Relaxed structures from a DFT study of interstitial O in amorphous In-Ga-Zn oxide (In:Ga:Zn = 3:1:1)

They can include metastable forms and reference structures, such as a clean host or a free molecule. Learned potentials proposed many of the starting structures, and made any amorphous part.

A periodic cell (Ga14In42O99Zn14), relaxed in r2SCAN:
169
Lattice="13.0071 0 0 0 13.0071 0 0 0 13.0071" pbc="T T T"
O 3.133 5.798 0.028
O 2.272 8.5 0.017
O 3.63 11.268 0.214
O 8.096 8.335 0.326
O 6.36 10.487 0.342
O 10.342 5.727 0.497
Ga 4.981 5.969 0.517
Ga 11.655 7.041 0.618
O 6.896 5.472 0.74
Ga 1.8 6.852 0.708
Zn 11.646 10.288 0.716
O 8.902 0.674 0.798
Ga 8.049 2.248 0.84
In 3.228 3.425 0.888
Zn 8.257 10.255 0.883
In 12.551 2.358 0.972
O 1.159 3.723 0.972
In 1.861 10.325 0.958
O 5.344 7.675 1.238
O 1.545 12.594 1.239
Ga 3.227 0.363 1.363
Ga 5.018 10.957 1.436
O 6.281 2.24 1.465
O 12.135 8.624 1.539
O 4.465 4.769 1.994
In 7.389 7.25 1.983
O 11.579 11.755 2.092
Zn 9.977 0.005 2.209
O 4.754 12.647 2.239
O 8.601 3.388 2.251
O 11.732 3.647 2.345
In 6.524 4.184 2.364
In 10.08 4.987 2.433
O 8.842 11.255 2.424
O 3.42 1.954 2.55
O 1.783 6.641 2.515
O 11.896 6.349 2.697
In 0.433 4.935 2.852
O 1.178 10.147 2.862
O 4.341 10.088 2.882
O 9.072 6.705 3.033
O 0.285 1.544 3.052
In 0.425 12.215 3.138
In 5.509 1.4 3.251
Ga 12.26 8.056 3.299
In 3.52 5.86 3.495
O 6.338 6.023 3.464
O 7.437 8.993 3.455
Zn 10.551 10.914 3.553
O 10.3 1.127 3.769
Ga 2.016 1.785 3.796
O 2.121 4.14 3.793
O 2.269 12.904 3.864
In 7.562 11.315 4.043
O 7.255 0.451 4.08
O 10.961 9.141 4.135
In 8.613 2.385 4.243
In 11.807 2.631 4.224
In 5.476 8.748 4.151
Zn 2.144 9.023 4.153
O 6.524 3.156 4.266
O 3.656 7.782 4.44
In 3.909 11.72 4.362
O 9.967 4.064 4.464
In 9.164 8.095 4.535
O 0.356 8.149 4.822
O 12.22 11.736 4.82
O 12.615 4.547 4.987
O 5.803 10.706 5.099
O 9.337 11.554 5.107
O 4.75 0.62 5.15
In 6.301 5.176 5.335
O 4.208 5.23 5.364
O 2.744 10.394 5.405
Zn 10.813 0.01 5.453
O 1.914 2.105 5.603
Ga 10.938 5.134 5.643
O 10.499 6.911 5.72
In 12.446 9.921 5.742
In 2.083 4.301 5.911
O 6.098 7.432 5.86
O 11.821 1.712 6.089
In 6.792 0.834 6.182
O 8.672 1.732 6.245
O 8.585 8.998 6.368
O 1.976 6.33 6.506
In 3.956 7.044 6.567
In 3.599 1.372 6.767
Ga 0.587 7.408 6.793
O 7.07 4.339 6.994
Zn 5.547 10.733 7.073
In 9.098 11.142 7.127
Zn 0.399 1.908 7.157
Ga 7.26 7.953 7.183
O 0.731 9.165 7.231
O 3.567 3.512 7.293
O 10.473 4.457 7.31
O 11.02 9.988 7.268
O 7.039 12.123 7.373
In 2.44 10.427 7.45
O 10.545 12.752 7.486
In 10.288 1.926 7.624
O 0.819 3.926 7.611
In 10.316 7.922 7.589
O 5.554 1.641 7.711
O 4.078 11.962 7.673
O 3.708 8.771 7.792
O 0.958 11.877 7.918
O 8.465 6.842 7.995
O 12.288 6.797 7.99
Zn 12.063 11.683 8.134
O 2.031 1.423 8.221
O 5.06 6.156 8.225
O 6.319 9.201 8.203
In 5.429 3.947 8.265
In 8.508 4.838 8.517
In 12.119 4.562 8.574
O 12.064 2.345 8.856
In 2.25 3.338 9.029
In 5.641 12.962 9.014
O 9.342 3.009 9.116
O 8.771 10.642 9.069
In 4.838 7.863 9.379
In 1.909 12.856 9.534
O 10.392 8.309 9.639
Ga 7.21 10.033 9.681
O 6.936 4.046 9.802
O 4.174 3.379 9.899
Zn 10.378 10.279 10.033
O 12.03 11.164 10.028
O 3.037 6.906 10.159
O 5.951 11.244 10.172
In 12.163 7.394 10.31
O 3.894 0.186 10.361
O 2.188 10.912 10.406
In 8.233 2.074 10.525
O 11.918 5.358 10.464
O 0.806 8.608 10.53
O 6.453 1.105 10.639
O 7.21 8.505 10.689
O 9.893 0.773 10.77
In 11.806 1.637 10.818
O 1.763 4.202 10.815
Ga 0.444 10.389 10.812
O 8.931 5.779 10.923
O 0.657 0.662 10.951
In 3.674 5.146 11.06
O 4.302 9.086 11.111
Ga 2.528 8.297 11.196
In 4.146 11.229 11.202
In 4.727 1.965 11.413
In 9.154 7.848 11.483
O 5.502 6.419 11.648
In 7.12 4.957 11.681
O 9.308 10.254 11.666
Zn 10.394 4.752 11.818
Zn 0.304 4.594 11.959
O 11.784 3.314 12.144
O 11.16 8.003 12.101
O 8.261 3.206 12.289
O 4.82 3.857 12.432
In 6.03 8.548 12.434
Zn 9.995 12.884 12.433
O 0.248 10.77 12.625
Zn 0.473 12.773 12.63
O 9.945 10.916 12.844
O 3.38 1.495 12.934
O 0.241 6.298 12.943
O 11.81 0.7 12.993

A periodic cell (Ga14In42O99Zn14), relaxed in HSE06:
169
Lattice="13.0071 0 0 0 13.0071 0 0 0 13.0071" pbc="T T T"
O 11.841 0.736 -0.001
O 3.147 5.821 0.033
O 2.259 8.505 0.017
O 3.644 11.246 0.194
O 8.106 8.332 0.342
O 6.36 10.475 0.342
O 10.378 5.716 0.526
Ga 4.995 5.961 0.518
Ga 11.665 7.042 0.613
O 6.898 5.456 0.74
Ga 1.807 6.855 0.716
Zn 11.653 10.297 0.724
O 8.916 0.691 0.806
Ga 8.042 2.252 0.845
In 3.232 3.42 0.906
In 1.875 10.341 0.933
Zn 8.255 10.259 0.885
In 12.557 2.392 0.975
O 1.174 3.721 1.003
O 5.37 7.666 1.225
O 1.56 12.596 1.232
Ga 3.225 0.382 1.373
Ga 5.023 10.971 1.423
O 6.285 2.232 1.49
O 12.091 8.616 1.553
O 4.463 4.775 2.003
In 7.398 7.238 1.983
O 11.573 11.758 2.105
Zn 9.962 0.007 2.23
O 4.749 12.659 2.227
O 8.602 3.388 2.253
O 11.736 3.643 2.362
In 6.524 4.176 2.36
In 10.082 4.983 2.446
O 8.828 11.255 2.441
O 1.777 6.642 2.514
O 3.406 1.953 2.57
O 11.901 6.334 2.724
O 1.201 10.159 2.826
In 0.429 4.936 2.872
O 4.382 10.114 2.886
O 9.079 6.703 3.033
O 0.278 1.537 3.073
In 0.424 12.196 3.128
In 5.511 1.395 3.264
Ga 12.231 8.041 3.305
In 3.5 5.863 3.487
O 6.379 5.995 3.458
O 7.436 8.972 3.467
Zn 10.54 10.895 3.551
O 10.288 1.13 3.788
Ga 2.003 1.745 3.809
O 2.109 4.188 3.821
O 2.258 12.88 3.867
O 7.239 0.439 4.101
Zn 2.14 9.03 4.138
O 10.933 9.123 4.14
In 7.566 11.318 4.062
In 8.606 2.389 4.249
In 11.798 2.623 4.231
In 5.481 8.765 4.154
O 6.522 3.144 4.255
O 3.671 7.786 4.41
In 3.919 11.723 4.352
O 9.955 4.058 4.468
In 9.144 8.077 4.544
O 0.343 8.168 4.806
O 12.224 11.709 4.812
O 12.589 4.525 5.001
O 5.821 10.708 5.1
O 9.333 11.535 5.121
O 4.733 0.616 5.15
O 4.201 5.246 5.348
In 6.277 5.167 5.312
O 2.783 10.387 5.387
Zn 10.827 13 5.449
O 1.932 2.122 5.602
Ga 10.923 5.129 5.643
O 10.478 6.901 5.727
In 12.405 9.896 5.73
In 2.089 4.316 5.919
O 6.091 7.433 5.851
O 11.822 1.707 6.097
In 6.796 0.828 6.194
O 8.667 1.727 6.237
O 8.573 8.97 6.382
O 1.973 6.346 6.489
In 3.954 7.054 6.534
In 3.611 1.416 6.759
Ga 0.597 7.427 6.803
O 7.024 4.333 6.966
Zn 5.565 10.738 7.075
In 9.104 11.126 7.134
Zn 0.406 1.934 7.158
Ga 7.241 7.93 7.193
O 0.731 9.189 7.197
O 3.574 3.536 7.297
O 10.468 4.486 7.326
O 11.007 9.961 7.264
In 2.443 10.44 7.413
O 7.046 12.127 7.377
O 10.557 12.728 7.482
In 10.29 1.879 7.623
O 0.832 3.937 7.624
In 10.29 7.902 7.59
O 5.541 1.625 7.698
O 4.087 11.924 7.697
O 3.67 8.758 7.765
O 0.98 11.879 7.925
O 8.45 6.811 7.986
O 12.294 6.813 7.982
Zn 12.084 11.654 8.136
O 2.051 1.435 8.221
O 5.047 6.183 8.199
O 6.302 9.177 8.221
In 5.421 3.993 8.28
In 8.492 4.793 8.436
In 12.123 4.574 8.559
O 12.037 2.373 8.859
O 9.254 2.946 9.035
In 2.269 3.346 9.028
In 5.624 12.963 9.013
O 8.756 10.638 9.068
In 4.775 7.874 9.344
In 1.921 12.86 9.527
O 10.383 8.295 9.631
Ga 7.197 10.028 9.685
O 6.946 4.116 9.782
O 4.186 3.396 9.899
Zn 10.364 10.264 10.028
O 12.033 11.119 10.015
O 3.037 6.89 10.177
O 5.946 11.25 10.17
In 12.159 7.409 10.289
O 3.892 0.185 10.366
O 11.946 5.377 10.44
O 2.183 10.932 10.426
In 8.232 2.065 10.527
O 0.81 8.602 10.534
O 6.437 1.134 10.609
O 7.243 8.531 10.724
O 9.918 0.817 10.789
In 11.828 1.663 10.82
O 1.785 4.19 10.811
Ga 0.452 10.383 10.815
O 0.64 0.643 10.924
O 8.955 5.803 10.988
In 3.679 5.142 11.084
O 4.3 9.073 11.093
Ga 2.527 8.282 11.208
In 4.142 11.218 11.186
In 4.718 1.97 11.41
In 9.161 7.86 11.504
In 7.151 4.981 11.672
O 5.513 6.398 11.658
O 9.338 10.264 11.693
Zn 10.44 4.797 11.823
Zn 0.326 4.616 11.94
O 11.814 3.332 12.135
O 11.17 7.982 12.085
O 8.202 3.183 12.278
O 4.78 3.84 12.446
In 6.04 8.539 12.433
Zn 10.02 12.915 12.447
O 0.251 10.774 12.625
Zn 0.479 12.781 12.623
O 9.952 10.928 12.835
O 3.393 1.499 12.945
O 0.251 6.297 12.957

A periodic cell (Ga14In42O99Zn14, charge -1, net moment 1 μB), relaxed in r2SCAN:
169
Lattice="13.0071 0 0 0 13.0071 0 0 0 13.0071" pbc="T T T"
O 2.326 8.543 0.037
O 3.191 5.831 0.066
O 3.449 11.612 0.199
O 11.688 0.752 0.339
O 8.048 8.412 0.285
O 10.372 5.661 0.524
Ga 5.038 6.047 0.607
Zn 11.432 10.36 0.574
O 6.953 5.503 0.748
Ga 1.821 6.883 0.708
Ga 11.609 7.062 0.687
O 8.824 0.514 0.822
Ga 8.035 2.126 0.833
In 3.263 3.469 0.902
Zn 8.319 10.268 0.904
In 12.651 2.454 1.031
O 1.202 3.843 0.98
In 1.946 10.327 1.12
Ga 3.174 0.334 1.231
Ga 5.039 11.107 1.28
O 6.269 2.213 1.45
O 5.44 7.747 1.395
O 1.454 12.602 1.411
O 11.748 8.744 1.482
Zn 10.354 0.206 1.972
O 4.539 4.785 2.006
In 7.584 7.228 2.004
O 6.644 10.637 2.078
O 11.662 11.718 2.143
O 8.664 3.282 2.207
In 6.604 4.134 2.336
O 4.646 12.704 2.259
O 11.809 3.736 2.412
O 9.173 11.173 2.386
O 3.365 1.98 2.539
In 10.094 4.929 2.451
O 1.886 6.723 2.518
O 3.871 10.164 2.513
O 12.079 6.557 2.625
O 0.898 9.826 2.888
In 0.447 5.077 2.978
O 9.315 6.743 2.99
O 0.296 1.596 3.102
In 5.476 1.395 3.242
Ga 12.44 8.354 3.169
In 0.423 12.236 3.259
O 6.611 5.901 3.432
In 3.568 5.87 3.494
In 5.436 8.94 3.462
O 7.55 8.786 3.59
Zn 10.611 11.008 3.64
O 10.379 1.119 3.725
Ga 2.028 1.795 3.828
O 2.135 4.244 3.848
In 7.559 11.297 3.845
O 7.269 0.428 4.021
O 2.191 12.928 4.059
In 8.626 2.286 4.202
Zn 2.164 8.914 4.176
O 11.069 9.203 4.207
In 11.829 2.659 4.271
O 6.568 3.103 4.252
O 3.846 7.844 4.321
In 3.861 11.718 4.288
O 9.933 4.031 4.486
In 9.284 8.099 4.571
O 0.394 8.097 4.91
O 5.658 10.633 4.88
O 12.139 11.73 4.856
O 12.573 4.593 5.021
O 4.752 0.618 5.113
O 9.274 11.501 5.093
In 6.429 5.125 5.315
O 4.307 5.219 5.327
O 2.535 10.456 5.293
Zn 10.699 0.04 5.499
O 1.941 2.16 5.633
Ga 10.892 5.122 5.675
O 10.46 6.881 5.815
In 12.488 9.895 5.791
O 6.275 7.217 5.911
In 2.223 4.345 5.962
In 6.801 0.715 6.127
O 11.838 1.702 6.12
O 8.728 1.591 6.201
In 4.157 7.117 6.412
O 2.133 6.407 6.505
O 8.686 8.961 6.49
In 3.587 1.277 6.777
Ga 0.67 7.416 6.79
Zn 5.445 10.536 6.925
O 7.117 4.301 7.038
Zn 0.425 1.928 7.174
Ga 7.365 7.83 7.206
In 9.08 11.084 7.187
O 6.987 11.939 7.246
O 3.617 3.45 7.305
O 10.494 4.399 7.341
O 0.775 9.174 7.312
O 11.051 10.007 7.305
In 2.383 10.557 7.364
O 3.878 8.993 7.529
O 3.997 12.064 7.482
O 10.506 12.733 7.52
In 10.306 1.924 7.638
O 0.871 3.975 7.619
O 5.603 1.585 7.666
In 10.366 7.952 7.667
O 12.344 6.82 8.011
O 0.876 11.918 8.012
O 8.563 6.805 8.146
In 5.439 3.962 8.246
O 4.979 6.169 8.237
O 6.392 9.078 8.176
O 2.011 1.427 8.29
Zn 11.981 11.601 8.259
In 12.161 4.598 8.575
In 8.53 4.797 8.578
O 12.084 2.373 8.896
In 5.56 12.917 8.928
In 2.274 3.355 9.048
O 9.329 2.949 9.134
In 4.7 7.951 9.236
O 8.785 10.793 9.272
Ga 7.191 10.024 9.6
O 10.367 8.416 9.716
In 1.828 12.886 9.657
O 6.915 3.99 9.822
O 4.188 3.422 9.901
O 5.768 11.119 9.854
O 2.965 6.904 10.138
O 11.951 11.113 10.157
O 3.868 0.19 10.339
In 12.142 7.431 10.361
In 8.158 2.036 10.498
O 11.906 5.377 10.471
Zn 10.232 10.334 10.477
O 2.168 10.951 10.477
O 6.417 1.006 10.622
O 0.765 8.647 10.596
O 7.3 8.58 10.717
O 9.874 0.799 10.823
In 11.761 1.664 10.85
O 1.792 4.213 10.852
O 8.885 5.638 10.947
Ga 0.437 10.436 10.922
O 4.226 9.052 10.986
O 0.524 0.599 11.124
In 3.699 5.199 11.076
Ga 2.491 8.312 11.199
In 4.207 11.215 11.263
In 4.707 1.956 11.371
In 9.08 7.682 11.421
In 7.032 4.842 11.733
Zn 10.429 4.735 11.836
O 5.517 6.481 11.759
Zn 0.335 4.66 11.988
O 11.028 7.903 12.101
O 11.841 3.315 12.173
O 8.201 3.103 12.297
Zn 9.737 12.711 12.334
O 4.906 3.867 12.395
In 5.993 8.565 12.388
O 9.828 10.798 12.474
O 5.791 10.615 12.648
O 0.24 10.753 12.749
Zn 0.278 12.73 12.835
O 3.324 1.591 12.903
O 0.245 6.416 12.906

A periodic cell (Ga14In42O99Zn14, charge -1, net moment 1 μB), relaxed in r2SCAN:
169
Lattice="13.0071 0 0 0 13.0071 0 0 0 13.0071" pbc="T T T"
O 3.146 5.806 0.043
O 11.676 0.722 0.201
O 8.056 8.464 0.252
O 3.497 11.501 0.333
O 10.342 5.709 0.483
Ga 5.005 5.984 0.533
Ga 11.626 7.058 0.644
Zn 11.439 10.291 0.619
O 6.938 5.496 0.717
Ga 1.803 6.883 0.685
O 8.882 0.588 0.812
Ga 8.053 2.176 0.838
Zn 8.338 10.4 0.762
In 3.245 3.426 0.93
In 12.616 2.383 1.018
O 1.175 3.783 0.983
In 1.843 10.349 0.972
O 5.396 7.683 1.236
Ga 3.204 0.284 1.259
O 1.435 12.698 1.331
O 6.284 2.243 1.449
Ga 5.162 11.012 1.405
O 12.036 8.682 1.521
O 6.947 11.159 1.898
Zn 10.298 0.134 2.031
O 4.503 4.781 1.998
In 7.455 7.31 1.954
O 11.699 11.716 2.116
O 8.642 3.345 2.216
In 6.583 4.187 2.338
O 9.303 11.17 2.348
O 4.66 12.679 2.307
O 11.755 3.679 2.37
In 10.084 4.98 2.433
O 1.796 6.685 2.493
O 3.393 1.968 2.563
O 11.931 6.4 2.656
O 4.313 10.07 2.783
In 0.435 4.983 2.891
O 1.151 10.107 2.875
O 9.172 6.764 2.962
O 0.299 1.581 3.106
In 5.5 1.401 3.235
In 0.489 12.197 3.221
Ga 12.3 8.121 3.267
O 6.463 6.005 3.434
In 3.524 5.871 3.481
O 7.52 8.925 3.515
O 10.362 1.123 3.737
Zn 10.688 10.986 3.651
Ga 2.037 1.75 3.824
O 2.124 4.221 3.822
In 7.631 11.357 3.825
O 2.25 12.895 4.042
O 7.298 0.497 4.056
In 5.508 8.812 4.076
Zn 2.179 9.011 4.136
In 8.625 2.337 4.207
O 6.55 3.168 4.24
O 11.01 9.153 4.186
In 11.821 2.651 4.255
In 3.961 11.708 4.289
O 3.708 7.787 4.404
O 9.937 4.067 4.467
In 9.202 8.106 4.548
O 0.385 8.13 4.819
O 12.2 11.721 4.859
O 12.581 4.577 5.005
O 5.835 10.732 5.045
O 4.787 0.63 5.145
O 9.308 11.529 5.104
O 4.242 5.222 5.345
In 6.342 5.163 5.3
O 2.763 10.401 5.364
Zn 10.75 0.027 5.48
O 1.928 2.125 5.628
Ga 10.9 5.136 5.659
O 10.457 6.906 5.77
O 6.13 7.414 5.823
In 12.444 9.88 5.773
In 2.141 4.298 5.935
O 11.829 1.703 6.113
In 6.815 0.782 6.158
O 8.716 1.683 6.224
O 8.627 8.989 6.445
O 2.006 6.331 6.515
In 3.994 7.06 6.497
In 3.593 1.279 6.779
Ga 0.607 7.398 6.804
O 7.072 4.344 6.995
Zn 5.561 10.74 7.01
Zn 0.409 1.907 7.177
Ga 7.269 7.912 7.168
O 0.753 9.159 7.233
In 9.094 11.12 7.193
O 3.577 3.456 7.303
O 10.475 4.448 7.332
O 11.024 9.985 7.297
In 2.436 10.476 7.399
O 7.071 12.087 7.374
O 10.543 12.732 7.511
In 10.3 1.916 7.64
O 0.833 3.934 7.624
O 4.057 12.033 7.574
O 5.583 1.618 7.703
In 10.296 7.947 7.651
O 3.698 8.8 7.702
O 8.461 6.827 8.048
O 12.281 6.822 8.009
O 6.32 9.173 8.149
O 0.934 11.817 8.068
In 5.421 3.926 8.241
O 5.038 6.153 8.195
Zn 12.009 11.588 8.238
O 2.013 1.379 8.271
In 8.5 4.815 8.531
In 12.132 4.585 8.584
O 12.067 2.365 8.884
In 2.252 3.312 9.04
In 5.599 12.956 9.004
O 9.333 2.986 9.119
In 4.732 7.867 9.298
O 8.794 10.733 9.259
Ga 7.182 10.016 9.617
O 10.324 8.375 9.717
In 1.896 12.843 9.659
O 6.913 3.983 9.791
O 4.17 3.385 9.907
O 5.83 11.164 9.961
O 2.944 6.865 10.136
O 11.936 11.098 10.119
O 3.897 0.163 10.404
In 12.109 7.433 10.352
In 8.197 2.05 10.501
O 11.885 5.383 10.475
O 0.749 8.641 10.533
Zn 10.226 10.332 10.491
O 2.183 10.937 10.589
O 6.442 1.049 10.665
O 7.258 8.513 10.662
O 9.883 0.784 10.773
In 11.772 1.652 10.838
O 1.75 4.164 10.836
O 8.883 5.661 10.912
Ga 0.42 10.427 10.875
O 4.22 9.034 10.985
O 0.556 0.607 11.055
In 3.647 5.151 11.071
Ga 2.475 8.309 11.15
In 4.242 11.19 11.348
In 4.718 1.957 11.411
In 9.075 7.686 11.454
O 5.488 6.408 11.645
In 7.038 4.852 11.693
Zn 10.383 4.7 11.832
Zn 0.3 4.628 11.971
O 11.043 8.01 12.13
O 11.811 3.306 12.166
O 8.248 3.146 12.287
In 5.968 8.507 12.349
O 4.866 3.866 12.421
Zn 9.865 12.776 12.365
O 9.88 10.83 12.469
O 5.796 10.533 12.714
O 0.174 10.761 12.694
Zn 0.299 12.746 12.756
O 3.363 1.544 12.934
O 0.227 6.37 12.902
O 2.277 8.534 12.998

A periodic cell (Ga14In42O99Zn14, charge -1, net moment 1 μB), relaxed in HSE06:
169
Lattice="13.0071 0 0 0 13.0071 0 0 0 13.0071" pbc="T T T"
O 3.16 5.849 0.044
O 8.062 8.427 0.246
O 11.699 0.764 0.273
O 3.525 11.493 0.342
O 10.375 5.693 0.503
Ga 5.011 5.967 0.536
Ga 11.633 7.055 0.634
Zn 11.429 10.299 0.619
O 6.931 5.471 0.72
Ga 1.809 6.891 0.698
Zn 8.302 10.375 0.693
O 8.898 0.615 0.814
Ga 8.037 2.181 0.843
In 1.848 10.37 0.946
In 12.641 2.429 1.025
In 3.259 3.399 0.965
O 1.207 3.786 1.013
O 5.419 7.665 1.219
Ga 3.216 0.262 1.266
O 1.447 12.683 1.331
Ga 5.197 11.01 1.424
O 6.281 2.239 1.48
O 11.995 8.672 1.523
O 6.987 11.166 1.915
Zn 10.374 0.201 1.996
O 4.494 4.785 2.013
In 7.453 7.293 1.954
O 11.667 11.692 2.124
O 8.638 3.346 2.218
In 6.578 4.179 2.344
O 9.316 11.187 2.265
O 4.668 12.678 2.32
O 11.767 3.686 2.386
In 10.085 4.974 2.44
O 1.793 6.686 2.497
O 3.386 1.958 2.597
O 11.932 6.391 2.669
O 1.176 10.116 2.841
O 4.354 10.075 2.797
In 0.431 4.994 2.922
O 9.165 6.748 2.96
O 0.297 1.578 3.127
In 0.476 12.164 3.206
In 5.491 1.403 3.256
Ga 12.265 8.108 3.263
O 6.487 5.982 3.437
In 3.507 5.876 3.482
O 7.511 8.9 3.512
O 10.366 1.133 3.74
Zn 10.659 10.953 3.661
Ga 2.028 1.694 3.844
In 7.612 11.384 3.84
O 2.109 4.268 3.86
O 2.232 12.854 4.041
O 7.283 0.504 4.077
In 5.514 8.822 4.091
Zn 2.177 9.016 4.122
In 8.621 2.332 4.205
O 6.548 3.162 4.238
O 10.975 9.126 4.187
In 11.818 2.651 4.26
In 3.967 11.707 4.28
O 3.72 7.784 4.391
O 9.924 4.059 4.467
In 9.172 8.082 4.549
O 0.369 8.148 4.794
O 12.219 11.705 4.863
O 12.547 4.567 5.014
O 5.85 10.739 5.042
O 9.282 11.521 5.092
O 4.777 0.623 5.156
O 4.235 5.233 5.342
In 6.318 5.154 5.287
O 2.812 10.384 5.358
Zn 10.776 0.014 5.46
O 1.957 2.122 5.637
Ga 10.875 5.131 5.658
O 10.419 6.895 5.773
O 6.121 7.417 5.824
In 12.412 9.858 5.751
In 2.171 4.301 5.951
O 11.832 1.708 6.119
In 6.817 0.793 6.174
O 8.713 1.683 6.212
O 8.608 8.973 6.448
O 2.003 6.339 6.506
In 3.99 7.07 6.479
In 3.606 1.284 6.793
Ga 0.616 7.411 6.805
O 7.031 4.35 6.982
Zn 5.576 10.772 7.005
Zn 0.424 1.929 7.171
Ga 7.248 7.908 7.18
O 0.748 9.177 7.192
In 9.093 11.114 7.177
O 3.589 3.461 7.318
O 10.468 4.484 7.349
O 11.01 9.966 7.276
In 2.438 10.482 7.37
O 7.079 12.099 7.375
O 10.553 12.71 7.49
In 10.3 1.872 7.63
O 0.852 3.936 7.635
In 10.269 7.937 7.64
O 4.062 12.026 7.589
O 5.576 1.605 7.707
O 3.654 8.783 7.699
O 8.441 6.812 8.045
O 12.284 6.837 7.991
O 0.965 11.803 8.093
O 5.019 6.175 8.182
O 6.295 9.169 8.16
Zn 12.03 11.556 8.223
O 2.025 1.381 8.289
In 5.415 3.965 8.262
In 8.489 4.79 8.467
In 12.142 4.596 8.56
O 12.035 2.393 8.883
O 9.245 2.93 9.03
In 2.273 3.31 9.042
In 5.587 12.962 9.017
O 8.784 10.721 9.229
In 4.681 7.872 9.28
Ga 7.172 10.017 9.611
O 10.322 8.363 9.697
In 1.905 12.841 9.676
O 6.923 4.043 9.782
O 4.182 3.399 9.917
O 5.849 11.188 9.989
O 11.949 11.062 10.097
O 2.951 6.858 10.165
In 12.11 7.452 10.319
O 3.898 0.161 10.421
O 11.922 5.403 10.445
In 8.189 2.064 10.499
O 0.756 8.639 10.536
Zn 10.222 10.338 10.461
O 6.429 1.084 10.65
O 2.187 10.957 10.638
O 7.284 8.539 10.679
O 9.897 0.836 10.795
In 11.786 1.679 10.832
O 1.769 4.156 10.826
O 8.912 5.671 10.947
Ga 0.428 10.425 10.88
O 0.529 0.593 11.046
O 4.224 9.031 10.98
In 3.646 5.146 11.1
Ga 2.477 8.304 11.168
In 4.71 1.964 11.421
In 9.084 7.691 11.443
In 4.26 11.182 11.365
O 5.505 6.388 11.649
In 7.074 4.88 11.688
Zn 10.439 4.745 11.828
Zn 0.324 4.653 11.946
O 11.05 7.979 12.103
O 11.846 3.319 12.152
O 8.184 3.132 12.281
In 5.975 8.483 12.341
O 4.811 3.856 12.449
O 9.868 10.839 12.43
Zn 9.825 12.786 12.358
O 5.814 10.503 12.736
O 0.165 10.769 12.692
Zn 0.282 12.757 12.769
O 0.239 6.368 12.917
O 3.387 1.53 12.959
O 2.259 8.545 13.002
